Relaxed surfaces of VO24Mo5Ba6 (P-1)

Miller indices refer to the conventional cell with roughly a = 7.9 Å, b = 12.5 Å, c = 12.8 Å, alpha = 89.8°, beta = 89.7°, gamma = 71.7°. A slab's termination, or an adsorbate's site, needn't be the most stable one. Unless it was free, the lattice is the bulk crystal's, which may come from another functional.

A (001) slab (12 Ba, 10 Mo, 48 O and 2 V atoms, net moment 2 μB), relaxed in r2SCAN+U:
72
Lattice="7.9351 0 0 3.9212 11.8655 0 0 0 27.4202" pbc="T T F"
O 2.372 0.769 6.786
O 7.497 1.369 6.781
O 6.303 4.731 6.764
O 3.501 5.413 6.787
O 10.189 8.989 6.887
O 7.375 9.29 6.871
Ba 4.944 0.988 7.652
Ba 8.871 5.008 7.703
Ba 4.88 8.923 7.735
Mo 0.961 1.044 7.787
Mo 4.899 5.009 7.773
V 8.699 8.957 7.812
O 8.493 7.477 8.626
O 4.519 3.489 8.65
O 9.222 10.366 8.728
O 4.53 11.414 8.716
O 1.304 2.51 8.76
O 5.271 6.441 8.782
O 3.428 0.449 9.843
O 6.49 1.564 9.831
O 7.319 4.428 9.843
O 2.519 5.545 9.854
O 3.43 8.39 9.923
O 6.495 9.488 9.871
Mo 6.929 2.985 10.806
Mo 6.907 10.913 10.844
Ba 2.97 3.003 10.86
Mo 2.974 6.949 10.851
Ba 6.94 6.963 10.868
Ba 10.873 10.899 10.89
O 8.325 2.554 11.803
O 5.545 3.398 11.828
O 9.515 7.39 11.847
O 8.299 10.484 11.849
O 5.507 11.358 11.829
O 4.356 6.484 11.853
O 6.366 0.562 13.095
O 3.574 1.436 13.075
O 2.358 4.529 13.076
O 7.516 5.435 13.071
O 6.328 8.522 13.096
O 3.547 9.366 13.12
Ba 1 1.021 14.034
Mo 4.966 1.007 14.079
Ba 4.932 4.956 14.056
Mo 8.898 4.971 14.073
Mo 4.944 8.934 14.117
Ba 8.903 8.917 14.064
O 8.443 3.53 15.001
O 5.378 2.431 15.053
O 9.354 6.374 15.069
O 4.554 7.491 15.081
O 5.383 10.355 15.093
O 8.445 11.471 15.08
O 6.601 5.479 16.142
O 7.343 0.506 16.207
O 2.652 1.554 16.196
O 10.569 9.41 16.164
O 3.38 4.442 16.298
O 7.354 8.431 16.273
V 3.174 2.963 17.112
Mo 10.912 10.876 17.137
Ba 6.993 2.996 17.189
Ba 3.002 6.912 17.22
Mo 6.974 6.911 17.15
Ba 6.929 10.931 17.272
O 1.684 2.931 18.036
O 4.498 2.629 18.054
O 8.371 6.507 18.137
O 4.376 10.551 18.143
O 9.501 11.151 18.138
O 5.569 7.19 18.159

A (001) slab with H added as an adsorbate (12 Ba, 1 H, 10 Mo, 48 O and 2 V atoms, net moment 1 μB), relaxed in r2SCAN+U with the first 24 atoms held:
73
Lattice="7.9351 0 0 3.9212 11.8655 0 0 0 27.4202" pbc="T T F"
O 2.372 0.769 6.786
O 7.497 1.369 6.781
O 6.303 4.731 6.764
O 3.501 5.413 6.787
O 10.189 8.989 6.887
O 7.375 9.29 6.871
Ba 4.944 0.988 7.652
Ba 8.871 5.008 7.703
Ba 4.88 8.923 7.735
Mo 0.961 1.044 7.787
Mo 4.899 5.009 7.773
V 8.699 8.957 7.812
O 8.493 7.477 8.626
O 4.519 3.489 8.65
O 9.222 10.366 8.728
O 4.53 11.414 8.716
O 1.304 2.51 8.76
O 5.271 6.441 8.782
O 3.428 0.449 9.843
O 6.49 1.564 9.831
O 7.319 4.428 9.843
O 2.519 5.545 9.854
O 3.43 8.39 9.923
O 6.495 9.488 9.871
Mo 6.928 2.986 10.807
Mo 6.91 10.912 10.846
Ba 2.967 3.003 10.857
Mo 2.973 6.949 10.85
Ba 6.941 6.962 10.87
Ba 10.881 10.899 10.887
O 8.325 2.559 11.804
O 5.543 3.404 11.825
O 9.515 7.387 11.85
O 8.305 10.477 11.845
O 5.513 11.355 11.836
O 4.353 6.48 11.853
O 3.586 1.426 13.045
O 6.382 0.561 13.062
O 2.338 4.506 13.102
O 7.509 5.434 13.092
O 6.327 8.523 13.1
O 3.545 9.365 13.123
Mo 4.982 1.006 14.046
Ba 1.022 1.053 14.048
Ba 4.919 4.957 14.049
Mo 8.887 4.972 14.099
Mo 4.944 8.943 14.119
Ba 8.903 8.921 14.071
O 5.417 2.44 14.994
O 8.419 3.553 15.054
O 9.353 6.388 15.075
O 4.546 7.501 15.084
O 5.376 10.37 15.09
O 8.475 11.469 15.053
O 7.329 0.516 16.185
O 2.583 1.613 16.209
O 6.582 5.5 16.169
O 10.567 9.415 16.204
O 3.357 4.39 16.273
O 7.329 8.447 16.29
V 3.011 2.966 17.134
Mo 10.928 10.9 17.144
Ba 6.844 2.977 17.158
Ba 2.996 6.901 17.198
Mo 6.959 6.933 17.177
Ba 6.956 11.012 17.226
O 4.322 2.594 18.075
O 4.407 10.616 18.142
O 1.512 3.266 18.214
O 8.364 6.545 18.164
O 5.549 7.195 18.187
O 9.529 11.211 18.153
H 1.687 3.655 19.074

A (001) slab with H added as an adsorbate (12 Ba, 1 H, 10 Mo, 48 O and 2 V atoms, net moment 1 μB), relaxed in r2SCAN+U with the first 24 atoms held:
73
Lattice="7.9351 0 0 3.9212 11.8655 0 0 0 27.4202" pbc="T T F"
O 2.372 0.769 6.786
O 7.497 1.369 6.781
O 6.303 4.731 6.764
O 3.501 5.413 6.787
O 10.189 8.989 6.887
O 7.375 9.29 6.871
Ba 4.944 0.988 7.652
Ba 8.871 5.008 7.703
Ba 4.88 8.923 7.735
Mo 0.961 1.044 7.787
Mo 4.899 5.009 7.773
V 8.699 8.957 7.812
O 8.493 7.477 8.626
O 4.519 3.489 8.65
O 9.222 10.366 8.728
O 4.53 11.414 8.716
O 1.304 2.51 8.76
O 5.271 6.441 8.782
O 3.428 0.449 9.843
O 6.49 1.564 9.831
O 7.319 4.428 9.843
O 2.519 5.545 9.854
O 3.43 8.39 9.923
O 6.495 9.488 9.871
Mo 6.925 2.986 10.805
Mo 6.909 10.912 10.843
Ba 2.968 3.015 10.86
Mo 2.972 6.95 10.851
Ba 6.937 6.963 10.89
Ba 10.873 10.887 10.884
O 8.328 2.557 11.793
O 5.541 3.394 11.829
O 9.517 7.4 11.85
O 5.502 11.359 11.815
O 4.351 6.481 11.853
O 8.296 10.486 11.857
O 6.374 0.561 13.065
O 3.56 1.448 13.077
O 2.329 4.513 13.097
O 7.499 5.405 13.085
O 6.34 8.527 13.143
O 3.576 9.395 13.158
Ba 0.986 1.022 13.966
Mo 4.975 1.015 14.052
Ba 4.903 4.962 14.072
Mo 8.874 4.954 14.103
Ba 8.939 8.926 14.085
Mo 4.962 8.955 14.17
O 5.408 2.414 15.037
O 8.416 3.524 15.046
O 9.311 6.385 15.074
O 4.528 7.512 15.119
O 5.39 10.39 15.133
O 8.48 11.496 15.082
O 3.347 4.414 16.202
O 6.568 5.497 16.171
O 7.289 8.467 16.218
O 10.615 9.499 16.239
O 7.539 0.611 16.318
O 2.35 1.463 16.37
H 1.416 1.317 16.618
Mo 6.892 6.972 17.138
V 2.93 3.082 17.202
Ba 2.917 6.797 17.245
Mo 11.075 10.939 17.2
Ba 6.836 3.061 17.273
Ba 7.105 10.913 17.31
O 4.275 2.673 18.098
O 1.61 3.479 18.117
O 5.475 7.249 18.129
O 8.276 6.659 18.163
O 4.544 10.587 18.184
O 9.688 11.279 18.213

A (001) slab with H added as an adsorbate (12 Ba, 1 H, 10 Mo, 48 O and 2 V atoms, net moment 1 μB), relaxed in r2SCAN+U with the first 24 atoms held:
73
Lattice="7.9351 0 0 3.9212 11.8655 0 0 0 27.4202" pbc="T T F"
O 2.372 0.769 6.786
O 7.497 1.369 6.781
O 6.303 4.731 6.764
O 3.501 5.413 6.787
O 10.189 8.989 6.887
O 7.375 9.29 6.871
Ba 4.944 0.988 7.652
Ba 8.871 5.008 7.703
Ba 4.88 8.923 7.735
Mo 0.961 1.044 7.787
Mo 4.899 5.009 7.773
V 8.699 8.957 7.812
O 8.493 7.477 8.626
O 4.519 3.489 8.65
O 9.222 10.366 8.728
O 4.53 11.414 8.716
O 1.304 2.51 8.76
O 5.271 6.441 8.782
O 3.428 0.449 9.843
O 6.49 1.564 9.831
O 7.319 4.428 9.843
O 2.519 5.545 9.854
O 3.43 8.39 9.923
O 6.495 9.488 9.871
Mo 6.929 2.986 10.806
Mo 6.907 10.912 10.845
Ba 2.973 2.997 10.856
Mo 2.97 6.949 10.852
Ba 6.935 6.964 10.864
Ba 10.873 10.903 10.891
O 8.323 2.558 11.809
O 5.543 3.404 11.82
O 9.508 7.386 11.848
O 8.298 10.476 11.847
O 5.512 11.358 11.836
O 4.352 6.486 11.856
O 6.365 0.542 13.1
O 3.598 1.463 13.092
O 2.356 4.546 13.051
O 7.499 5.433 13.059
O 6.325 8.498 13.106
O 3.535 9.338 13.101
Ba 1.02 1.037 14.044
Mo 8.895 4.984 14.045
Mo 4.983 1.012 14.1
Ba 4.92 4.931 14.054
Mo 4.927 8.915 14.106
Ba 8.904 8.934 14.07
O 5.462 2.435 15.04
O 8.457 3.552 14.992
O 9.339 6.381 15.055
O 4.489 7.498 15.087
O 5.319 10.356 15.071
O 8.449 11.463 15.084
O 7.304 0.499 16.178
O 2.631 1.59 16.214
O 6.55 5.487 16.174
O 7.242 8.448 16.198
O 3.393 4.372 16.277
O 10.426 9.434 16.324
V 2.968 2.973 17.139
Mo 6.883 6.961 17.136
Ba 7.049 3.029 17.164
Ba 2.921 6.85 17.232
Ba 6.826 10.932 17.188
Mo 10.798 10.955 17.195
O 1.639 3.284 18.08
O 8.283 6.637 18.14
O 5.474 7.258 18.138
O 4.473 2.612 18.19
O 4.262 10.676 18.213
O 9.387 11.395 18.163
H 4.461 1.823 18.743

A (001) slab with H added as an adsorbate (12 Ba, 1 H, 10 Mo, 48 O and 2 V atoms, net moment 1 μB), relaxed in r2SCAN+U with the first 24 atoms held:
73
Lattice="7.9351 0 0 3.9212 11.8655 0 0 0 27.4202" pbc="T T F"
O 2.372 0.769 6.786
O 7.497 1.369 6.781
O 6.303 4.731 6.764
O 3.501 5.413 6.787
O 10.189 8.989 6.887
O 7.375 9.29 6.871
Ba 4.944 0.988 7.652
Ba 8.871 5.008 7.703
Ba 4.88 8.923 7.735
Mo 0.961 1.044 7.787
Mo 4.899 5.009 7.773
V 8.699 8.957 7.812
O 8.493 7.477 8.626
O 4.519 3.489 8.65
O 9.222 10.366 8.728
O 4.53 11.414 8.716
O 1.304 2.51 8.76
O 5.271 6.441 8.782
O 3.428 0.449 9.843
O 6.49 1.564 9.831
O 7.319 4.428 9.843
O 2.519 5.545 9.854
O 3.43 8.39 9.923
O 6.495 9.488 9.871
Mo 6.928 2.986 10.806
Mo 2.973 6.949 10.85
Mo 6.911 10.911 10.846
Ba 2.969 3.003 10.857
Ba 6.941 6.961 10.871
Ba 10.882 10.898 10.887
O 8.325 2.56 11.805
O 5.543 3.405 11.824
O 9.514 7.386 11.848
O 8.305 10.477 11.845
O 5.514 11.354 11.835
O 4.353 6.48 11.854
O 3.591 1.425 13.044
O 6.383 0.559 13.063
O 2.343 4.506 13.101
O 7.515 5.43 13.095
O 6.332 8.521 13.101
O 3.549 9.358 13.12
Mo 4.985 1.006 14.048
Ba 1.023 1.053 14.044
Ba 4.923 4.958 14.05
Mo 8.894 4.97 14.101
Mo 4.947 8.939 14.118
Ba 8.908 8.92 14.067
O 5.425 2.44 14.994
O 8.432 3.551 15.06
O 9.358 6.388 15.076
O 4.548 7.5 15.085
O 5.373 10.37 15.086
O 8.48 11.467 15.053
O 7.334 0.515 16.183
O 2.605 1.609 16.195
O 6.585 5.494 16.179
O 10.564 9.414 16.21
O 3.353 4.389 16.257
O 7.318 8.447 16.27
V 3.019 2.965 17.122
Mo 10.928 10.901 17.143
Ba 6.852 2.976 17.161
Ba 2.994 6.899 17.201
Mo 6.954 6.94 17.171
Ba 6.957 11.01 17.217
O 4.324 2.607 18.074
O 4.407 10.619 18.141
O 1.53 3.264 18.219
O 8.361 6.576 18.162
O 5.545 7.206 18.182
O 9.53 11.22 18.152
H 1.745 3.51 19.123

A (001) slab (12 Ba, 10 Mo, 48 O and 2 V atoms, net moment 2 μB), relaxed in r2SCAN+U with the first 24 atoms held:
72
Lattice="7.9351 0 0 3.9212 11.8655 0 0 0 27.4202" pbc="T T F"
O 2.372 0.769 6.786
O 7.497 1.369 6.781
O 6.303 4.731 6.764
O 3.501 5.413 6.787
O 10.189 8.989 6.887
O 7.375 9.29 6.871
Ba 4.944 0.988 7.652
Ba 8.871 5.008 7.703
Ba 4.88 8.923 7.735
Mo 0.961 1.044 7.787
Mo 4.899 5.009 7.773
V 8.699 8.957 7.812
O 8.493 7.477 8.626
O 4.519 3.489 8.65
O 9.222 10.366 8.728
O 4.53 11.414 8.716
O 1.304 2.51 8.76
O 5.271 6.441 8.782
O 3.428 0.449 9.843
O 6.49 1.564 9.831
O 7.319 4.428 9.843
O 2.519 5.545 9.854
O 3.43 8.39 9.923
O 6.495 9.488 9.871
Mo 6.93 2.985 10.806
Mo 2.974 6.949 10.849
Mo 6.908 10.912 10.846
Ba 2.968 2.997 10.858
Ba 6.942 6.968 10.865
Ba 10.877 10.902 10.897
O 8.324 2.554 11.807
O 5.543 3.4 11.822
O 4.359 6.483 11.847
O 9.515 7.387 11.848
O 8.3 10.476 11.847
O 5.511 11.356 11.834
O 6.372 0.568 13.097
O 3.583 1.432 13.071
O 2.351 4.526 13.072
O 7.518 5.435 13.066
O 6.316 8.507 13.114
O 3.539 9.349 13.124
Ba 4.943 4.96 14.018
Ba 1.018 1.023 14.063
Mo 4.97 1.005 14.082
Mo 8.893 4.963 14.072
Mo 4.928 8.919 14.131
Ba 8.897 8.913 14.069
O 5.368 2.441 15.048
O 8.401 3.534 15.001
O 9.316 6.37 15.078
O 4.504 7.479 15.088
O 5.331 10.353 15.103
O 8.437 11.459 15.065
O 3.245 4.381 16.103
O 7.267 0.494 16.159
O 6.515 5.458 16.201
O 7.247 8.423 16.195
O 10.512 9.385 16.248
O 2.519 1.549 16.318
V 3.039 2.981 17.079
Mo 6.884 6.944 17.14
Mo 10.873 10.896 17.149
Ba 6.929 2.975 17.168
Ba 2.934 6.863 17.237
Ba 6.911 10.947 17.241
O 4.386 2.716 18.018
O 1.69 3.616 18.074
O 8.293 6.624 18.135
O 5.485 7.258 18.149
O 4.355 10.649 18.151
O 9.477 11.225 18.156
